Relaxed structures: SrCuZnGe2

Films of SrCuZnGe2 with (100) faces were cut to different thicknesses. Each has the bulk's composition, and bare surfaces. Indices refer to the conventional cell of the ordered crystal (P4/nmm). The in-plane lattice was held at the bulk's, and all atoms relaxed.

SrCuZnGe2 (P4/nmm), relaxed in PBEsol:
{"group": "P4/nmm", "origin": 2, "cell": {"a": 4.279, "c": 10.336}, "sites": [["Cu", "2b", 0.25, 0.75, 0.5], ["Ge", "2a", 0.25, 0.75, 0], ["Ge", "2c", 0.25, 0.25, 0.6165], ["Sr", "2c", 0.25, 0.25, 0.2611], ["Zn", "2c", 0.25, 0.25, 0.8581]]}

SrCuZnGe2 (P4/nmm), relaxed in r2SCAN+SOC:
{"group": "P4/nmm", "origin": 2, "cell": {"a": 4.32, "c": 10.394}, "sites": [["Cu", "2b", 0.25, 0.75, 0.5], ["Ge", "2a", 0.25, 0.75, 0], ["Ge", "2c", 0.25, 0.25, 0.6171], ["Sr", "2c", 0.25, 0.25, 0.2609], ["Zn", "2c", 0.25, 0.25, 0.8596]]}

The (100) surface of SrCuZnGe2 (P4/nmm), 4.3 Å film, relaxed in r2SCAN:
10
Lattice="4.3202 0 0 0 10.3943 0 0 0 15.1398" pbc="T T F"
Ge 1.08 4.152 6.211
Sr 1.08 7.675 6.448
Zn 1.08 1.656 6.561
Ge 3.24 10.371 6.58
Cu 3.24 5.068 6.804
Cu 1.08 5.326 8.336
Ge 1.08 0.023 8.56
Zn 3.24 8.739 8.578
Sr 3.24 2.719 8.691
Ge 3.24 6.242 8.929

The (100) surface of SrCuZnGe2 (P4/nmm), 4.3 Å film, relaxed in PBEsol:
10
Lattice="4.2794 0 0 0 10.3355 0 0 0 15.1398" pbc="T T F"
Ge 1.07 4.13 6.205
Zn 1.07 1.635 6.539
Sr 1.07 7.642 6.477
Ge 3.21 10.31 6.598
Cu 3.21 5.057 6.806
Cu 1.07 5.279 8.334
Ge 1.07 0.026 8.542
Zn 3.21 8.7 8.601
Sr 3.21 2.694 8.663
Ge 3.21 6.205 8.935

The (100) surface of SrCuZnGe2 (P4/nmm), 6.4 Å film, relaxed in r2SCAN:
15
Lattice="4.3202 0 0 0 10.3943 0 0 0 17.2796" pbc="T T F"
Ge 3.24 10.339 6.299
Zn 1.08 1.391 6.414
Sr 1.08 7.802 6.435
Ge 1.08 4.007 6.519
Cu 3.24 5.043 6.829
Ge 1.08 0.031 8.64
Sr 3.24 2.501 8.64
Cu 1.08 5.271 8.64
Ge 3.24 6.604 8.64
Zn 3.24 9.13 8.64
Cu 3.24 5.043 10.451
Ge 1.08 4.007 10.761
Sr 1.08 7.802 10.844
Zn 1.08 1.391 10.866
Ge 3.24 10.339 10.981

The (100) surface of SrCuZnGe2 (P4/nmm), 6.4 Å film, relaxed in PBEsol:
15
Lattice="4.2794 0 0 0 10.3355 0 0 0 17.2796" pbc="T T F"
Ge 3.21 10.272 6.326
Zn 1.07 1.393 6.423
Ge 1.07 3.979 6.521
Sr 1.07 7.743 6.46
Cu 3.21 5.026 6.829
Ge 1.07 0.048 8.64
Sr 3.21 2.504 8.64
Cu 1.07 5.232 8.64
Ge 3.21 6.568 8.64
Zn 3.21 9.069 8.64
Cu 3.21 5.026 10.451
Ge 1.07 3.979 10.758
Sr 1.07 7.743 10.819
Zn 1.07 1.393 10.857
Ge 3.21 10.272 10.953

The (100) surface of SrCuZnGe2 (P4/nmm), 8.6 Å film, relaxed in r2SCAN:
20
Lattice="4.3202 0 0 0 10.3943 0 0 0 19.4194" pbc="T T F"
Ge 3.24 0.022 6.317
Zn 1.08 1.579 6.343
Ge 1.08 4.124 6.352
Sr 1.08 7.66 6.453
Cu 3.24 5.081 6.794
Ge 1.08 0.088 8.456
Sr 3.24 2.615 8.617
Cu 1.08 5.221 8.588
Zn 3.24 9.042 8.566
Ge 3.24 6.503 8.706
Ge 1.08 3.891 10.713
Cu 3.24 5.174 10.832
Sr 1.08 7.779 10.802
Zn 1.08 1.353 10.853
Ge 3.24 10.306 10.963
Cu 1.08 5.313 12.625
Sr 3.24 2.735 12.966
Ge 3.24 6.271 13.067
Zn 3.24 8.816 13.077
Ge 1.08 10.372 13.103

The (100) surface of SrCuZnGe2 (P4/nmm), 8.6 Å film, relaxed in PBEsol:
20
Lattice="4.2794 0 0 0 10.3355 0 0 0 19.4194" pbc="T T F"
Ge 3.21 -0.001 6.361
Zn 1.07 1.541 6.357
Ge 1.07 4.072 6.365
Sr 1.07 7.608 6.494
Cu 3.21 5.051 6.814
Ge 1.07 0.086 8.488
Sr 3.21 2.601 8.621
Cu 1.07 5.185 8.57
Zn 3.21 8.972 8.589
Ge 3.21 6.452 8.737
Ge 1.07 3.884 10.682
Zn 1.07 1.363 10.83
Cu 3.21 5.151 10.85
Sr 1.07 7.734 10.799
Ge 3.21 10.25 10.931
Cu 1.07 5.284 12.606
Sr 3.21 2.727 12.925
Ge 1.07 0.001 13.058
Ge 3.21 6.264 13.055
Zn 3.21 8.794 13.062

The (100) surface of SrCuZnGe2 (P4/nmm), 8.6 Å film, relaxed in r2SCAN+SOC:
20
Lattice="4.3198 0 0 0 10.3937 0 0 0 19.4194" pbc="T T F"
Ge 3.24 0.021 6.316
Zn 1.08 1.576 6.343
Ge 1.08 4.123 6.353
Sr 1.08 7.659 6.453
Cu 3.24 5.081 6.794
Ge 1.08 0.088 8.457
Sr 3.24 2.615 8.617
Cu 1.08 5.221 8.588
Zn 3.24 9.041 8.567
Ge 3.24 6.503 8.707
Ge 1.08 3.891 10.713
Cu 3.24 5.173 10.831
Sr 1.08 7.779 10.803
Zn 1.08 1.352 10.853
Ge 3.24 10.306 10.962
Cu 1.08 5.312 12.625
Sr 3.24 2.734 12.966
Ge 3.24 6.271 13.066
Zn 3.24 8.817 13.076
Ge 1.08 10.373 13.103
